Relaxed structures from a DFT study of EtCOOH adsorbed on Si(100)-(2×1), with one OH and one H on each dimer, and every OH on the same side of the row

They can include metastable forms and reference structures, such as a clean host or a free molecule. Learned potentials proposed many of the starting structures, and made any amorphous part.

A slab (C3H30O6Si56), relaxed in r2SCAN+rVV10 with the first 32 atoms held:
95
Lattice="10.8715 0 0 0 10.8715 0 0 0 32" pbc="T T F"
H 0.806 0.806 5.006
H 6.239 0.804 5
H 1.912 1.912 5.006
H 7.35 1.914 5
H 3.524 3.524 5.006
H 8.957 3.522 5
H 4.63 4.63 5.006
H 10.068 4.632 5
H 0.804 6.239 5
H 6.242 6.242 5.006
H 7.348 7.348 5.006
H 1.914 7.35 5
H 3.522 8.957 5
H 8.959 8.959 5.006
H 4.632 10.068 5
H 10.066 10.066 5.006
Si 0 0 5.928
Si 5.436 0 5.928
Si 2.718 2.718 5.928
Si 8.154 2.718 5.928
Si 0 5.436 5.928
Si 5.436 5.436 5.928
Si 2.718 8.154 5.928
Si 8.154 8.154 5.928
Si 4.077 1.359 7.287
Si 9.513 1.359 7.287
Si 1.359 4.077 7.287
Si 6.795 4.077 7.287
Si 4.077 6.795 7.287
Si 9.513 6.795 7.287
Si 1.359 9.513 7.287
Si 6.795 9.513 7.287
Si 8.13 0.021 8.644
Si 5.451 2.69 8.642
Si 10.851 2.742 8.647
Si 8.188 5.417 8.642
Si 2.692 5.457 8.643
Si 0.015 8.124 8.643
Si 5.415 8.18 8.643
Si 2.741 10.863 8.646
Si 1.368 1.377 9.935
Si 4.06 4.06 9.919
Si 6.812 6.806 9.913
Si 9.503 9.502 9.921
Si 6.789 1.356 10.078
Si 9.524 4.084 10.087
Si 1.346 6.783 10.08
Si 4.081 9.526 10.075
Si 5.474 5.398 11.184
Si 0.025 10.842 11.211
Si 2.7 2.744 11.297
Si 8.149 8.158 11.273
Si 2.712 8.157 11.441
Si 5.434 0.006 11.494
Si 8.161 2.711 11.459
Si 0.009 5.426 11.517
Si 4.163 6.701 12.597
Si 9.601 1.266 12.655
Si 4.001 1.433 12.747
Si 6.734 4.132 12.713
Si 9.446 6.864 12.747
Si 1.299 9.568 12.723
Si 1.411 4.016 12.844
Si 6.853 9.456 12.777
Si 4.941 3.229 13.946
Si 3.278 4.988 13.936
Si 7.635 5.939 13.923
Si 5.892 7.606 13.893
Si 10.37 8.664 13.943
Si 8.679 10.398 13.947
Si 2.213 0.483 13.952
Si 0.465 2.152 13.981
H 2.582 0.096 15.347
H 7.933 5.589 15.342
H 10.743 8.318 15.349
H 5.323 2.889 15.35
O 5.208 7.822 15.416
O 8.276 0.018 15.484
O 10.77 2.371 15.52
O 3.072 5.66 15.474
H 3.744 6.34 15.653
H 8.861 0.698 15.842
H 10.654 3.315 15.755
O 10.754 5.019 15.8
H 5.702 8.344 16.054
H 1.797 6.087 16.435
C 10.858 5.724 16.797
H 8.55 4.272 17.105
O 1.106 6.342 17.109
H 9.089 6.722 17.277
C 9.728 5.97 17.754
C 8.927 4.703 18.032
H 9.546 3.952 18.527
H 8.078 4.922 18.678
H 10.122 6.416 18.667

A slab (C3H30O6Si56), relaxed in r2SCAN+rVV10 with the first 32 atoms held:
95
Lattice="10.8715 0 0 0 10.8715 0 0 0 32" pbc="T T F"
H 0.806 0.806 5.006
H 6.239 0.804 5
H 1.912 1.912 5.006
H 7.35 1.914 5
H 3.524 3.524 5.006
H 8.957 3.522 5
H 4.63 4.63 5.006
H 10.068 4.632 5
H 0.804 6.239 5
H 6.242 6.242 5.006
H 7.348 7.348 5.006
H 1.914 7.35 5
H 3.522 8.957 5
H 8.959 8.959 5.006
H 4.632 10.068 5
H 10.066 10.066 5.006
Si 0 0 5.928
Si 5.436 0 5.928
Si 2.718 2.718 5.928
Si 8.154 2.718 5.928
Si 0 5.436 5.928
Si 5.436 5.436 5.928
Si 2.718 8.154 5.928
Si 8.154 8.154 5.928
Si 4.077 1.359 7.287
Si 9.513 1.359 7.287
Si 1.359 4.077 7.287
Si 6.795 4.077 7.287
Si 4.077 6.795 7.287
Si 9.513 6.795 7.287
Si 1.359 9.513 7.287
Si 6.795 9.513 7.287
Si 8.132 0.026 8.643
Si 5.458 2.71 8.646
Si 10.848 2.739 8.644
Si 8.169 5.408 8.642
Si 2.698 5.46 8.647
Si 0.034 8.135 8.642
Si 5.41 8.175 8.643
Si 2.732 10.843 8.643
Si 1.349 1.349 9.922
Si 4.086 4.096 9.935
Si 6.778 6.779 9.918
Si 9.53 9.524 9.912
Si 6.799 1.372 10.074
Si 9.507 4.074 10.078
Si 1.37 6.802 10.087
Si 4.064 9.502 10.08
Si 2.742 2.691 11.213
Si 8.191 8.116 11.183
Si 10.867 0.004 11.273
Si 5.419 5.462 11.296
Si 5.429 0.004 11.442
Si 8.152 2.723 11.494
Si 0.008 5.429 11.459
Si 2.727 8.145 11.516
Si 6.881 9.42 12.598
Si 4.017 1.416 12.723
Si 1.448 3.987 12.66
Si 6.719 4.15 12.746
Si 9.451 6.85 12.711
Si 1.292 9.581 12.748
Si 9.571 1.302 12.776
Si 4.13 6.735 12.842
Si 2.216 0.511 13.942
Si 0.523 2.244 13.948
Si 7.661 5.945 13.944
Si 5.998 7.703 13.935
Si 10.352 8.655 13.922
Si 8.61 10.324 13.894
Si 4.931 3.203 13.953
Si 3.184 4.874 13.984
H 2.59 0.169 15.348
H 5.3 2.815 15.347
H 8.042 5.605 15.348
H 10.648 8.302 15.341
O 7.927 10.54 15.416
O 0.116 2.73 15.485
O 2.625 5.1 15.524
O 5.793 8.368 15.476
H 6.463 9.05 15.657
H 0.699 3.408 15.849
H 2.513 6.043 15.762
O 2.577 7.753 15.826
H 8.42 0.193 16.053
H 4.519 8.797 16.433
C 2.694 8.495 16.793
O 3.831 9.088 17.096
H 0.374 7.093 17.188
H 0.934 9.545 17.189
C 1.562 8.822 17.723
C 0.744 7.588 18.085
H 1.348 6.871 18.643
H 1.955 9.328 18.605
H 10.76 7.864 18.702

A slab (C3H30O6Si56), relaxed in r2SCAN+rVV10 with the first 32 atoms held:
95
Lattice="10.8715 0 0 0 10.8715 0 0 0 32" pbc="T T F"
H 0.806 0.806 5.006
H 6.239 0.804 5
H 1.912 1.912 5.006
H 7.35 1.914 5
H 3.524 3.524 5.006
H 8.957 3.522 5
H 4.63 4.63 5.006
H 10.068 4.632 5
H 0.804 6.239 5
H 6.242 6.242 5.006
H 7.348 7.348 5.006
H 1.914 7.35 5
H 3.522 8.957 5
H 8.959 8.959 5.006
H 4.632 10.068 5
H 10.066 10.066 5.006
Si 0 0 5.928
Si 5.436 0 5.928
Si 2.718 2.718 5.928
Si 8.154 2.718 5.928
Si 0 5.436 5.928
Si 5.436 5.436 5.928
Si 2.718 8.154 5.928
Si 8.154 8.154 5.928
Si 4.077 1.359 7.287
Si 9.513 1.359 7.287
Si 1.359 4.077 7.287
Si 6.795 4.077 7.287
Si 4.077 6.795 7.287
Si 9.513 6.795 7.287
Si 1.359 9.513 7.287
Si 6.795 9.513 7.287
Si 8.13 0.021 8.646
Si 5.453 2.688 8.642
Si 10.851 2.742 8.643
Si 8.179 5.424 8.644
Si 2.693 5.457 8.645
Si 0.013 8.128 8.643
Si 5.415 8.178 8.645
Si 2.749 10.854 8.642
Si 1.372 1.368 9.917
Si 4.068 4.064 9.917
Si 6.806 6.81 9.928
Si 9.498 9.5 9.927
Si 6.787 1.351 10.082
Si 9.517 4.086 10.076
Si 1.35 6.792 10.078
Si 4.087 9.521 10.082
Si 5.465 5.403 11.203
Si 0.036 10.839 11.202
Si 2.713 2.723 11.27
Si 8.137 8.171 11.291
Si 8.155 2.719 11.453
Si 10.868 5.437 11.494
Si 2.721 8.152 11.453
Si 5.447 10.863 11.508
Si 9.601 1.267 12.631
Si 4.164 6.702 12.634
Si 4.006 1.422 12.742
Si 6.742 4.141 12.725
Si 9.436 6.863 12.747
Si 1.303 9.569 12.723
Si 1.417 4.016 12.774
Si 6.851 9.451 12.827
Si 2.21 0.496 13.945
Si 0.466 2.176 13.92
Si 4.923 3.24 13.916
Si 3.237 4.977 13.936
Si 10.378 8.657 13.942
Si 7.636 5.94 13.955
Si 5.873 7.607 13.966
Si 8.709 10.41 13.95
H 5.281 2.914 15.337
H 10.754 8.307 15.346
H 2.556 0.135 15.353
O 10.678 2.443 15.438
H 8 5.552 15.353
O 8.437 0.121 15.488
O 2.858 5.483 15.473
O 5.225 7.836 15.466
H 8.996 0.877 15.715
H 3.41 6.21 15.789
H 5.373 8.718 15.878
H 0.325 2.97 16.053
O 5.57 10.332 16.337
H 5.754 1.705 16.64
H 7.916 8.629 16.824
C 6.282 10.856 17.172
O 6.314 1.31 17.332
H 6.522 8.107 17.77
C 7.436 8.698 17.802
C 7.161 10.146 18.158
H 8.082 10.724 18.247
H 8.105 8.251 18.538
H 6.661 10.228 19.131

A slab (C3H30O6Si56), relaxed in r2SCAN+rVV10 with the first 32 atoms held:
95
Lattice="10.8715 0 0 0 10.8715 0 0 0 32" pbc="T T F"
H 0.806 0.806 5.006
H 6.239 0.804 5
H 1.912 1.912 5.006
H 7.35 1.914 5
H 3.524 3.524 5.006
H 8.957 3.522 5
H 4.63 4.63 5.006
H 10.068 4.632 5
H 0.804 6.239 5
H 6.242 6.242 5.006
H 7.348 7.348 5.006
H 1.914 7.35 5
H 3.522 8.957 5
H 8.959 8.959 5.006
H 4.632 10.068 5
H 10.066 10.066 5.006
Si 0 0 5.928
Si 5.436 0 5.928
Si 2.718 2.718 5.928
Si 8.154 2.718 5.928
Si 0 5.436 5.928
Si 5.436 5.436 5.928
Si 2.718 8.154 5.928
Si 8.154 8.154 5.928
Si 4.077 1.359 7.287
Si 9.513 1.359 7.287
Si 1.359 4.077 7.287
Si 6.795 4.077 7.287
Si 4.077 6.795 7.287
Si 9.513 6.795 7.287
Si 1.359 9.513 7.287
Si 6.795 9.513 7.287
Si 8.133 0.025 8.643
Si 5.46 2.708 8.647
Si 10.847 2.74 8.643
Si 8.167 5.408 8.643
Si 2.698 5.46 8.646
Si 0.034 8.135 8.643
Si 5.412 8.173 8.644
Si 2.735 10.841 8.642
Si 1.35 1.348 9.916
Si 4.088 4.096 9.934
Si 6.777 6.779 9.925
Si 9.528 9.522 9.915
Si 6.8 1.369 10.076
Si 9.506 4.074 10.076
Si 1.371 6.802 10.086
Si 4.066 9.499 10.079
Si 2.745 2.686 11.205
Si 8.193 8.114 11.193
Si 10.866 0.007 11.268
Si 5.417 5.461 11.302
Si 5.433 10.868 11.443
Si 8.156 2.72 11.493
Si 0.004 5.432 11.455
Si 2.731 8.142 11.516
Si 1.438 3.978 12.643
Si 6.881 9.414 12.612
Si 4.018 1.411 12.715
Si 6.723 4.146 12.745
Si 9.455 6.849 12.722
Si 1.291 9.584 12.737
Si 9.575 1.3 12.779
Si 4.129 6.731 12.855
Si 2.221 0.508 13.939
Si 0.53 2.244 13.95
Si 4.931 3.2 13.937
Si 7.664 5.935 13.95
Si 10.364 8.652 13.935
Si 8.615 10.325 13.902
Si 3.164 4.853 13.966
Si 6.005 7.693 13.954
H 2.599 0.147 15.34
H 5.3 2.794 15.327
H 10.703 8.293 15.346
H 8.047 5.589 15.352
O 7.919 10.575 15.412
O 0.149 2.766 15.48
O 2.512 5.014 15.485
O 5.842 8.363 15.501
H 6.342 9.191 15.588
H 0.732 3.469 15.797
H 8.451 0.154 16.074
H 3.213 5.217 16.133
O 4.895 5.633 16.532
H 6.182 7.47 16.843
C 5.6 5.819 17.514
O 6.347 6.899 17.649
H 4.739 3.185 17.695
C 4.678 3.751 18.624
H 6.736 4.444 18.606
H 3.671 4.163 18.695
C 5.721 4.854 18.657
H 4.822 3.063 19.457
H 5.688 5.428 19.587

A slab (C3H30O6Si56), relaxed in r2SCAN+rVV10 with the first 32 atoms held:
95
Lattice="10.8715 0 0 0 10.8715 0 0 0 32" pbc="T T F"
H 0.806 0.806 5.006
H 6.239 0.804 5
H 1.912 1.912 5.006
H 7.35 1.914 5
H 3.524 3.524 5.006
H 8.957 3.522 5
H 4.63 4.63 5.006
H 10.068 4.632 5
H 0.804 6.239 5
H 6.242 6.242 5.006
H 7.348 7.348 5.006
H 1.914 7.35 5
H 3.522 8.957 5
H 8.959 8.959 5.006
H 4.632 10.068 5
H 10.066 10.066 5.006
Si 0 0 5.928
Si 5.436 0 5.928
Si 2.718 2.718 5.928
Si 8.154 2.718 5.928
Si 0 5.436 5.928
Si 5.436 5.436 5.928
Si 2.718 8.154 5.928
Si 8.154 8.154 5.928
Si 4.077 1.359 7.287
Si 9.513 1.359 7.287
Si 1.359 4.077 7.287
Si 6.795 4.077 7.287
Si 4.077 6.795 7.287
Si 9.513 6.795 7.287
Si 1.359 9.513 7.287
Si 6.795 9.513 7.287
Si 5.459 2.707 8.647
Si 10.847 2.737 8.64
Si 8.168 5.413 8.643
Si 2.717 5.452 8.64
Si 0.007 8.145 8.642
Si 5.411 8.178 8.643
Si 2.741 10.843 8.641
Si 8.133 0.021 8.654
Si 1.351 1.346 9.911
Si 6.782 6.79 9.924
Si 4.102 4.092 9.952
Si 1.376 6.808 10.029
Si 9.492 9.502 9.958
Si 6.797 1.374 10.079
Si 9.502 4.07 10.07
Si 4.082 9.514 10.083
Si 2.744 2.682 11.212
Si 10.868 -0.001 11.258
Si 5.454 5.465 11.306
Si 8.135 8.104 11.274
Si 0.039 5.433 11.392
Si 5.455 0.003 11.47
Si 8.14 2.733 11.5
Si 2.7 8.153 11.459
Si 1.411 3.969 12.634
Si 9.571 1.294 12.748
Si 4.015 1.414 12.727
Si 4.078 6.719 12.748
Si 9.524 6.83 12.672
Si 6.849 9.423 12.731
Si 1.304 9.59 12.73
Si 6.735 4.177 12.795
Si 2.213 0.516 13.942
Si 0.51 2.224 13.93
Si 4.907 3.219 13.943
Si 3.134 4.879 13.919
Si 10.395 8.633 13.916
Si 8.667 10.328 13.922
Si 8.171 5.561 14.095
Si 5.412 8.114 14.086
O 4.308 9.1 14.846
H 9.011 4.614 14.884
O 7.596 6.664 15.184
H 10.733 8.268 15.325
H 2.521 0.219 15.37
H 5.229 2.856 15.36
O 2.464 5.133 15.43
O 0.098 2.681 15.476
O 8.136 10.627 15.487
C 6.379 7.285 15.555
H 4.659 9.525 15.638
H 5.247 5.485 15.651
H 0.617 3.413 15.828
H 8.734 0.244 16.062
H 3.018 5.579 16.077
H 7.271 8.986 16.056
C 5.512 6.299 16.335
O 6.674 8.331 16.459
H 4.59 6.827 16.61
H 7.113 5.213 17.302
C 6.194 5.733 17.573
H 5.538 5.021 18.076
H 6.447 6.528 18.272

A slab (C3H30O6Si56), relaxed in r2SCAN+rVV10 with the first 32 atoms held:
95
Lattice="10.8715 0 0 0 10.8715 0 0 0 32" pbc="T T F"
H 0.806 0.806 5.006
H 6.239 0.804 5
H 1.912 1.912 5.006
H 7.35 1.914 5
H 3.524 3.524 5.006
H 8.957 3.522 5
H 4.63 4.63 5.006
H 10.068 4.632 5
H 0.804 6.239 5
H 6.242 6.242 5.006
H 7.348 7.348 5.006
H 1.914 7.35 5
H 3.522 8.957 5
H 8.959 8.959 5.006
H 4.632 10.068 5
H 10.066 10.066 5.006
Si 0 0 5.928
Si 5.436 0 5.928
Si 2.718 2.718 5.928
Si 8.154 2.718 5.928
Si 0 5.436 5.928
Si 5.436 5.436 5.928
Si 2.718 8.154 5.928
Si 8.154 8.154 5.928
Si 4.077 1.359 7.287
Si 9.513 1.359 7.287
Si 1.359 4.077 7.287
Si 6.795 4.077 7.287
Si 4.077 6.795 7.287
Si 9.513 6.795 7.287
Si 1.359 9.513 7.287
Si 6.795 9.513 7.287
Si 8.128 0.029 8.637
Si 5.457 2.7 8.646
Si 8.168 5.415 8.65
Si 2.699 5.455 8.642
Si 0.024 8.13 8.639
Si 5.422 8.154 8.644
Si 2.729 10.87 8.639
Si 10.857 2.737 8.652
Si 4.08 4.083 9.932
Si 9.511 9.518 9.903
Si 1.375 1.381 9.96
Si 6.776 6.763 9.962
Si 4.076 9.518 10.027
Si 6.798 1.368 10.077
Si 9.512 4.077 10.073
Si 1.358 6.784 10.07
Si 8.17 8.143 11.219
Si 10.864 10.87 11.236
Si 2.756 2.745 11.294
Si 5.411 5.397 11.319
Si 2.725 8.176 11.417
Si 5.438 10.845 11.428
Si 8.153 2.732 11.482
Si 0.011 5.415 11.475
Si 9.571 1.289 12.723
Si 4.029 1.368 12.708
Si 4.133 6.8 12.71
Si 9.449 6.854 12.7
Si 6.875 9.44 12.686
Si 1.272 9.542 12.687
Si 1.429 4.005 12.771
Si 6.727 4.113 12.804
Si 2.198 0.451 13.875
Si 0.502 2.172 13.948
Si 7.665 5.965 13.937
Si 5.945 7.682 13.942
Si 10.355 8.645 13.918
Si 8.651 10.352 13.922
Si 5.384 2.664 14.121
Si 2.8 5.435 14.063
H 6.296 1.715 14.834
O 1.703 6.303 14.938
O 3.911 4.8 15.118
H 2.557 0.064 15.285
H 8.124 5.684 15.326
H 10.691 8.334 15.339
O 0.019 2.487 15.51
C 4.249 3.503 15.504
H 2.05 7.018 15.48
O 5.478 8.138 15.475
O 8.142 10.683 15.479
O 2.995 2.804 15.643
H 3.174 1.901 15.938
H 6.056 8.786 15.892
H 8.697 0.427 15.969
H 0.705 2.925 16.028
H 6.968 3.884 16.302
H 6.042 5.361 16.6
C 4.903 3.55 16.88
C 6.199 4.334 16.934
H 5.07 2.517 17.203
H 4.158 3.989 17.552
H 6.59 4.365 17.952
